Relaxed structures: Pm-3m KHgF3(100) on Fd-3m Ge(100)

4 cells of KHgF3(100) on 5 of Ge(100), with [001] along [01-3]; the film is strained by −0.8% and −0.8% in the plane and +0.9% along its normal. The learned potential PET-MAD placed the film on the substrate, for up to three pairs of terminations. DFT then relaxed up to 6 Å on each side of the interface, with the rest of the substrate held and the rest of the film rigid, and the same atoms of each slab alone.

The interface (60 F, 80 Ge, 10 H, 20 Hg and 20 K atoms), relaxed in r2SCAN+rVV10:
190
Lattice="4.0008 8.0016 0 -8.0016 4.0008 0 0 0 57.6" pbc="T T F"
H -2.807 2.016 6.602
H -1.188 2.007 6.607
H -6.807 6.016 6.602
H -5.189 6.008 6.607
H -2.807 6.016 6.602
H -1.188 6.008 6.607
H 1.194 6.016 6.602
H 2.812 6.008 6.607
H -2.807 10.017 6.602
H -1.188 10.009 6.607
Ge -3.996 2.009 7.546
Ge 0.005 2.009 7.546
Ge -3.996 6.01 7.546
Ge 0.005 6.01 7.546
Ge -3.996 10.011 7.546
Ge 0.003 0.008 8.924
Ge -3.997 4.009 8.924
Ge 0.003 4.009 8.924
Ge -3.997 8.01 8.924
Ge 0.003 8.01 8.924
Ge -5.998 4.005 10.333
Ge -1.997 4.005 10.333
Ge 2.004 4.005 10.333
Ge -1.997 8.006 10.333
Ge 2.004 8.006 10.333
Ge -1.999 2.005 11.754
Ge -6 6.005 11.754
Ge -1.999 6.005 11.754
Ge 2.001 6.005 11.754
Ge -2 10.006 11.754
Ge -4.001 2 13.17
Ge 0 2 13.17
Ge -4.001 6.001 13.17
Ge 0 6.001 13.17
Ge -4.001 10.002 13.17
Ge 0 0 14.585
Ge -4.001 4.001 14.585
Ge 0 4.001 14.585
Ge -4.001 8.002 14.585
Ge 0 8.002 14.585
Ge -6.001 4.001 15.999
Ge -2 4.001 15.999
Ge 2 4.001 15.999
Ge -2 8.002 15.999
Ge 2 8.002 15.999
Ge -2 2 17.414
Ge -6.001 6.001 17.414
Ge -2 6.001 17.414
Ge 2 6.001 17.414
Ge -2 10.002 17.414
Ge -4.001 2 18.828
Ge 0 2 18.828
Ge -4.001 6.001 18.828
Ge 0 6.001 18.828
Ge -4.001 10.002 18.828
Ge 0 0 20.243
Ge -4.001 4.001 20.243
Ge 0 4.001 20.243
Ge -4.001 8.002 20.243
Ge 0 8.002 20.243
Ge -6.001 4.001 21.657
Ge -2 4.001 21.657
Ge 2 4.001 21.657
Ge -2 8.002 21.657
Ge 2 8.002 21.657
Ge -2 2 23.072
Ge -6.001 6.001 23.072
Ge -2 6.001 23.072
Ge 2 6.001 23.072
Ge -2 10.002 23.072
Ge -4.022 2.02 24.5
Ge 0.009 2.009 24.482
Ge -4.005 5.989 24.519
Ge 0.013 6.061 24.46
Ge -4.006 9.935 24.473
Ge 0.001 4.073 25.834
Ge -3.966 11.946 25.815
Ge -0.055 8.025 25.927
Ge -3.963 3.993 25.956
Ge -4.035 7.979 25.983
Ge 2.041 8.082 27.208
Ge -6.022 4.035 27.292
Ge -1.91 3.998 27.322
Ge 1.894 3.979 27.376
Ge -2.047 7.898 27.411
Ge -1.22 1.993 28.554
Ge -6.712 5.957 28.632
Ge 1.896 6.136 28.62
Ge -1.764 9.992 28.613
F 0.028 9.869 28.755
Ge -2.394 5.853 28.962
F -4.418 10.101 29.229
F -3.759 4.762 29.415
F -3.113 7.014 30.177
F -1.22 5.348 30.251
Hg 0.77 7.094 30.628
Hg -1.578 2.628 30.907
Hg -5.916 5.644 30.934
Hg -2.408 9.737 30.936
F -0.598 8.222 31.873
F -6.015 3.704 32.244
F 0.272 2.575 32.392
F -2.149 3.628 32.73
F -4.826 6.046 32.809
K -2.294 6.367 32.848
F 1.544 6.949 32.85
F -3.414 9.115 32.77
K 1.975 4.348 33.267
K -0.192 0.225 33.368
K -4.202 2.331 33.41
F -2.123 1.32 35.062
F 0.877 2.32 35.062
F -6.124 3.32 35.062
Hg -1.123 3.32 35.062
F -3.123 4.321 35.062
Hg -5.124 5.321 35.062
F -0.123 5.321 35.062
F 2.878 6.321 35.062
F -4.124 7.321 35.062
Hg 0.877 7.321 35.062
F -1.123 8.321 35.062
Hg -3.123 9.322 35.062
K -0.123 0.32 37.337
K -4.124 2.32 37.337
F -1.123 3.32 37.337
K 1.878 4.32 37.337
F -5.124 5.321 37.337
K -2.123 6.321 37.337
F 0.877 7.321 37.337
F -3.123 9.322 37.337
F -2.123 1.32 39.612
F 0.877 2.32 39.612
F -6.124 3.32 39.612
Hg -1.123 3.32 39.612
F -3.123 4.321 39.612
Hg -5.124 5.321 39.612
F -0.123 5.321 39.612
F 2.878 6.321 39.612
F -4.124 7.321 39.612
Hg 0.877 7.321 39.612
F -1.123 8.321 39.612
Hg -3.123 9.322 39.612
K -0.123 0.32 41.888
K -4.124 2.32 41.888
F -1.123 3.32 41.888
K 1.878 4.32 41.888
F -5.124 5.321 41.888
K -2.123 6.321 41.888
F 0.877 7.321 41.888
F -3.123 9.322 41.888
F -2.123 1.32 44.163
F 0.877 2.32 44.163
F -6.124 3.32 44.163
Hg -1.123 3.32 44.163
F -3.123 4.321 44.163
Hg -5.124 5.321 44.163
F -0.123 5.321 44.163
F 2.878 6.321 44.163
F -4.124 7.321 44.163
Hg 0.877 7.321 44.163
F -1.123 8.321 44.163
Hg -3.123 9.322 44.163
K -0.134 0.315 46.299
K -4.134 2.315 46.299
K 1.867 4.316 46.299
K -2.134 6.316 46.299
F -1.107 3.336 46.424
F -5.108 5.337 46.424
F 0.893 7.337 46.424
F -3.108 9.337 46.424
F -2.168 1.342 48.529
F 0.846 2.3 48.525
F -6.168 3.343 48.529
F -3.155 4.3 48.525
F -0.167 5.343 48.529
F 2.847 6.301 48.525
F -4.168 7.344 48.529
F -1.154 8.301 48.525
Hg -1.137 3.329 48.702
Hg -5.138 5.33 48.702
Hg 0.864 7.33 48.702
Hg -3.137 9.331 48.702
K -0.144 0.331 50.34
K -4.144 2.331 50.34
K 1.857 4.331 50.34
K -2.144 6.332 50.34
F -1.158 3.33 50.91
F -5.159 5.33 50.91
F 0.843 7.331 50.91
F -3.158 9.331 50.91

The strained slab of Pm-3m KHgF3(100) alone (60 F, 20 Hg and 20 K atoms), relaxed in r2SCAN+rVV10:
100
Lattice="4.0008 8.0016 0 -8.0016 4.0008 0 0 0 34.56" pbc="T T F"
F -0.258 5.866 6.902
F -2.977 3.956 6.987
F -6.374 3.958 7.056
F -5.013 9.871 7.146
Hg -1.063 3.473 7.403
Hg -5.041 5.439 7.397
Hg 0.923 7.422 7.396
Hg -3.047 9.469 7.366
F -1.099 9.027 7.677
F 0.822 2.9 7.915
F -3.825 6.997 7.868
F -1.919 0.996 7.951
K 0.147 0.386 9.717
F -1.582 3.707 9.663
K 2.041 4.611 9.719
F -5.176 4.851 9.654
F 0.592 6.868 9.65
F -3.471 9.729 9.653
K -3.972 2.47 9.773
K -2.051 6.3 9.933
F -2.161 1.35 11.884
F 0.84 2.351 11.884
F -6.162 3.351 11.884
Hg -1.161 3.351 11.884
F -3.161 4.351 11.884
Hg -5.161 5.351 11.884
F -0.16 5.351 11.884
F 2.84 6.351 11.884
F -4.161 7.352 11.884
Hg 0.84 7.352 11.884
F -1.161 8.352 11.884
Hg -3.161 9.352 11.884
K -0.16 0.35 14.16
K -4.161 2.351 14.16
F -1.161 3.351 14.16
K 1.84 4.351 14.16
F -5.161 5.351 14.16
K -2.161 6.351 14.16
F 0.84 7.352 14.16
F -3.161 9.352 14.16
F -2.161 1.35 16.435
F 0.84 2.351 16.435
F -6.162 3.351 16.435
Hg -1.161 3.351 16.435
F -3.161 4.351 16.435
Hg -5.161 5.351 16.435
F -0.16 5.351 16.435
F 2.84 6.351 16.435
F -4.161 7.352 16.435
Hg 0.84 7.352 16.435
F -1.161 8.352 16.435
Hg -3.161 9.352 16.435
K -0.16 0.35 18.71
K -4.161 2.351 18.71
F -1.161 3.351 18.71
K 1.84 4.351 18.71
F -5.161 5.351 18.71
K -2.161 6.351 18.71
F 0.84 7.352 18.71
F -3.161 9.352 18.71
F -2.161 1.35 20.986
F 0.84 2.351 20.986
F -6.162 3.351 20.986
Hg -1.161 3.351 20.986
F -3.161 4.351 20.986
Hg -5.161 5.351 20.986
F -0.16 5.351 20.986
F 2.84 6.351 20.986
F -4.161 7.352 20.986
Hg 0.84 7.352 20.986
F -1.161 8.352 20.986
Hg -3.161 9.352 20.986
K -0.171 0.345 23.122
K -4.172 2.346 23.122
K 1.829 4.346 23.122
K -2.171 6.347 23.122
F -1.145 3.367 23.247
F -5.146 5.367 23.247
F 0.856 7.367 23.247
F -3.145 9.368 23.247
F 0.809 2.33 25.348
F -3.192 4.331 25.348
F 2.809 6.331 25.348
F -1.192 8.332 25.348
F -2.205 1.373 25.351
F -6.206 3.373 25.351
F -0.205 5.374 25.351
F -4.206 7.374 25.351
Hg -1.174 3.36 25.525
Hg -5.175 5.361 25.525
Hg 0.826 7.361 25.525
Hg -3.175 9.361 25.525
K -0.181 0.361 27.162
K -4.182 2.362 27.162
K 1.819 4.362 27.162
K -2.182 6.362 27.162
F -1.195 3.36 27.733
F -5.196 5.361 27.733
F 0.805 7.361 27.733
F -3.196 9.361 27.733

The interface (60 F, 80 Ge, 10 H, 20 Hg and 20 K atoms), relaxed in r2SCAN+rVV10:
190
Lattice="4.0008 8.0016 0 -8.0016 4.0008 0 0 0 60.48" pbc="T T F"
H -2.807 2.016 7.732
H -1.188 2.007 7.737
H -6.807 6.016 7.732
H -5.189 6.008 7.737
H -2.807 6.016 7.732
H -1.188 6.008 7.737
H 1.194 6.016 7.732
H 2.812 6.008 7.737
H -2.807 10.017 7.732
H -1.188 10.009 7.737
Ge -3.996 2.009 8.677
Ge 0.005 2.009 8.677
Ge -3.996 6.01 8.677
Ge 0.005 6.01 8.677
Ge -3.996 10.011 8.677
Ge 0.003 0.008 10.054
Ge -3.997 4.009 10.054
Ge 0.003 4.009 10.054
Ge -3.997 8.01 10.054
Ge 0.003 8.01 10.054
Ge -5.998 4.005 11.463
Ge -1.997 4.005 11.463
Ge 2.004 4.005 11.463
Ge -1.997 8.006 11.463
Ge 2.004 8.006 11.463
Ge -1.999 2.005 12.884
Ge -6 6.005 12.884
Ge -1.999 6.005 12.884
Ge 2.001 6.005 12.884
Ge -2 10.006 12.884
Ge -4.001 2 14.301
Ge 0 2 14.301
Ge -4.001 6.001 14.301
Ge 0 6.001 14.301
Ge -4.001 10.002 14.301
Ge 0 0 15.715
Ge -4.001 4.001 15.715
Ge 0 4.001 15.715
Ge -4.001 8.002 15.715
Ge 0 8.002 15.715
Ge -6.001 4.001 17.13
Ge -2 4.001 17.13
Ge 2 4.001 17.13
Ge -2 8.002 17.13
Ge 2 8.002 17.13
Ge -2 2 18.544
Ge -6.001 6.001 18.544
Ge -2 6.001 18.544
Ge 2 6.001 18.544
Ge -2 10.002 18.544
Ge -4.001 2 19.959
Ge 0 2 19.959
Ge -4.001 6.001 19.959
Ge 0 6.001 19.959
Ge -4.001 10.002 19.959
Ge 0 0 21.373
Ge -4.001 4.001 21.373
Ge 0 4.001 21.373
Ge -4.001 8.002 21.373
Ge 0 8.002 21.373
Ge -6.001 4.001 22.788
Ge -2 4.001 22.788
Ge 2 4.001 22.788
Ge -2 8.002 22.788
Ge 2 8.002 22.788
Ge -2 2 24.202
Ge -6.001 6.001 24.202
Ge -2 6.001 24.202
Ge 2 6.001 24.202
Ge -2 10.002 24.202
Ge -0.014 5.948 25.624
Ge -4 6.064 25.611
Ge -0.001 9.945 25.601
Ge -4.01 10.088 25.604
Ge 0.005 2.03 25.658
Ge -4.004 3.995 26.914
Ge -0.02 7.925 27.029
Ge -4.041 8.122 27.018
Ge -0.085 0.045 27.097
Ge -0.044 4.005 27.146
Ge -5.977 3.95 28.384
Ge -2.122 3.856 28.503
Ge 1.991 4.214 28.535
Ge 1.9 8.046 28.541
Ge -2.025 8.076 28.462
Ge -5.32 6.038 29.442
Ge -2.818 6.004 29.513
Ge -1.075 10.033 29.679
Ge 2.672 6.174 29.985
Ge -2.538 1.974 30.084
F -5.703 5.858 31.224
F 1.34 6.122 31.347
F -2.7 6.165 31.332
F -1.725 10.162 31.395
K -7.335 4.103 32.417
K -5.359 8.106 32.497
F 0.242 3.338 32.651
K -0.763 5.771 32.817
K -3.7 2.415 33.261
F -1.428 1.003 33.887
F -5.345 4.242 34.053
F -4.3 9.953 34.058
F -2.199 4.289 34.439
F -0.405 8.08 34.385
Hg 1.76 7.124 34.564
Hg -0.238 2.98 34.674
Hg -4.119 5.865 34.698
Hg -2.785 8.081 34.982
F 0.695 5.3 35.134
F -6.304 6.419 35.737
F -2.102 9.506 36.553
F -0.972 2.892 36.717
F -4.035 4.637 36.733
F 2.372 7.213 36.747
K -6.973 4.081 36.812
K -1.419 5.508 36.871
K -3.416 2.07 37.122
K -5.474 8.418 37.079
F -1.291 1.072 38.946
F -5.292 3.072 38.946
Hg -0.291 3.072 38.946
F -2.292 4.073 38.946
Hg -4.292 5.073 38.946
F 0.709 5.073 38.946
F -6.292 6.073 38.946
F -3.292 7.073 38.946
Hg 1.709 7.073 38.946
F -0.291 8.073 38.946
Hg -2.292 9.074 38.946
F -4.292 10.074 38.946
K -3.292 2.072 41.222
F -0.291 3.072 41.222
K -7.293 4.073 41.222
F -4.292 5.073 41.222
K -1.291 6.073 41.222
F 1.709 7.073 41.222
K -5.292 8.073 41.222
F -2.292 9.074 41.222
F -1.291 1.072 43.497
F -5.292 3.072 43.497
Hg -0.291 3.072 43.497
F -2.292 4.073 43.497
Hg -4.292 5.073 43.497
F 0.709 5.073 43.497
F -6.292 6.073 43.497
F -3.292 7.073 43.497
Hg 1.709 7.073 43.497
F -0.291 8.073 43.497
Hg -2.292 9.074 43.497
F -4.292 10.074 43.497
K -3.292 2.072 45.773
F -0.291 3.072 45.773
K -7.293 4.073 45.773
F -4.292 5.073 45.773
K -1.291 6.073 45.773
F 1.709 7.073 45.773
K -5.292 8.073 45.773
F -2.292 9.074 45.773
F -1.291 1.072 48.048
F -5.292 3.072 48.048
Hg -0.291 3.072 48.048
F -2.292 4.073 48.048
Hg -4.292 5.073 48.048
F 0.709 5.073 48.048
F -6.292 6.073 48.048
F -3.292 7.073 48.048
Hg 1.709 7.073 48.048
F -0.291 8.073 48.048
Hg -2.292 9.074 48.048
F -4.292 10.074 48.048
F -0.286 3.068 50.312
F -4.287 5.069 50.312
F 1.715 7.069 50.312
F -2.286 9.069 50.312
K -3.296 2.074 50.435
K -7.297 4.074 50.435
K -1.295 6.075 50.435
K -5.296 8.075 50.435
F -1.307 1.075 52.481
F -5.308 3.075 52.481
F -2.303 4.074 52.477
F 0.693 5.076 52.481
F -6.304 6.074 52.477
F -3.308 7.076 52.481
F -0.303 8.075 52.477
F -4.304 10.075 52.477
Hg -0.303 3.077 52.601
Hg -4.304 5.077 52.601
Hg 1.697 7.077 52.601
Hg -2.304 9.078 52.601

The strained slab of Pm-3m KHgF3(100) alone (60 F, 20 Hg and 20 K atoms), relaxed in r2SCAN+rVV10:
100
Lattice="4.0008 8.0016 0 -8.0016 4.0008 0 0 0 33.6" pbc="T T F"
F 0.017 3.53 6.735
F 1.246 7.036 6.744
F -5.141 5.173 6.776
F -1.663 9.429 6.777
K -3.09 1.655 7.034
K -1.095 5.863 7.032
K -7.133 3.598 7.068
K -5.396 7.738 7.079
F -3.053 6.887 8.347
F -2.546 3.68 8.535
F -4.4 9.632 8.534
F -0.835 0.83 8.568
Hg -4.401 5.023 8.828
Hg -0.294 3.072 8.851
Hg 1.734 6.964 8.882
Hg -2.154 8.967 8.86
F 0.132 5.332 9.327
F 0.093 8.561 9.328
F -5.765 3.226 9.457
F -6.11 6.538 9.463
F -0.757 2.793 11.017
F -3.825 5.071 10.998
F 2.277 6.876 11.027
F -2.502 8.542 11.011
K -3.386 2.37 11.114
K -7.481 4.346 11.084
K -5.134 8.226 11.184
K -1.399 6.091 11.277
F -1.29 1.077 13.25
F -5.29 3.078 13.25
Hg -0.289 3.078 13.25
F -2.29 4.078 13.25
Hg -4.29 5.078 13.25
F 0.711 5.078 13.25
F -6.29 6.079 13.25
F -3.29 7.079 13.25
Hg 1.711 7.079 13.25
F -0.289 8.079 13.25
Hg -2.29 9.079 13.25
F -4.29 10.079 13.25
K -3.29 2.078 15.526
F -0.289 3.078 15.526
K -7.291 4.078 15.526
F -4.29 5.078 15.526
K -1.29 6.078 15.526
F 1.711 7.079 15.526
K -5.29 8.079 15.526
F -2.29 9.079 15.526
F -1.29 1.077 17.801
F -5.29 3.078 17.801
Hg -0.289 3.078 17.801
F -2.29 4.078 17.801
Hg -4.29 5.078 17.801
F 0.711 5.078 17.801
F -6.29 6.079 17.801
F -3.29 7.079 17.801
Hg 1.711 7.079 17.801
F -0.289 8.079 17.801
Hg -2.29 9.079 17.801
F -4.29 10.079 17.801
K -3.29 2.078 20.077
F -0.289 3.078 20.077
K -7.291 4.078 20.077
F -4.29 5.078 20.077
K -1.29 6.078 20.077
F 1.711 7.079 20.077
K -5.29 8.079 20.077
F -2.29 9.079 20.077
F -1.29 1.077 22.352
F -5.29 3.078 22.352
Hg -0.289 3.078 22.352
F -2.29 4.078 22.352
Hg -4.29 5.078 22.352
F 0.711 5.078 22.352
F -6.29 6.079 22.352
F -3.29 7.079 22.352
Hg 1.711 7.079 22.352
F -0.289 8.079 22.352
Hg -2.29 9.079 22.352
F -4.29 10.079 22.352
F -0.284 3.074 24.615
F -4.285 5.074 24.615
F 1.716 7.074 24.615
F -2.284 9.075 24.615
K -3.294 2.079 24.739
K -7.295 4.08 24.739
K -1.294 6.08 24.739
K -5.294 8.081 24.739
F -1.305 1.081 26.785
F -5.306 3.081 26.785
F -2.301 4.08 26.781
F 0.695 5.081 26.785
F -6.302 6.08 26.781
F -3.306 7.082 26.785
F -0.301 8.08 26.781
F -4.302 10.081 26.781
Hg -0.301 3.082 26.905
Hg -4.302 5.082 26.905
Hg 1.699 7.083 26.905
Hg -2.302 9.083 26.905
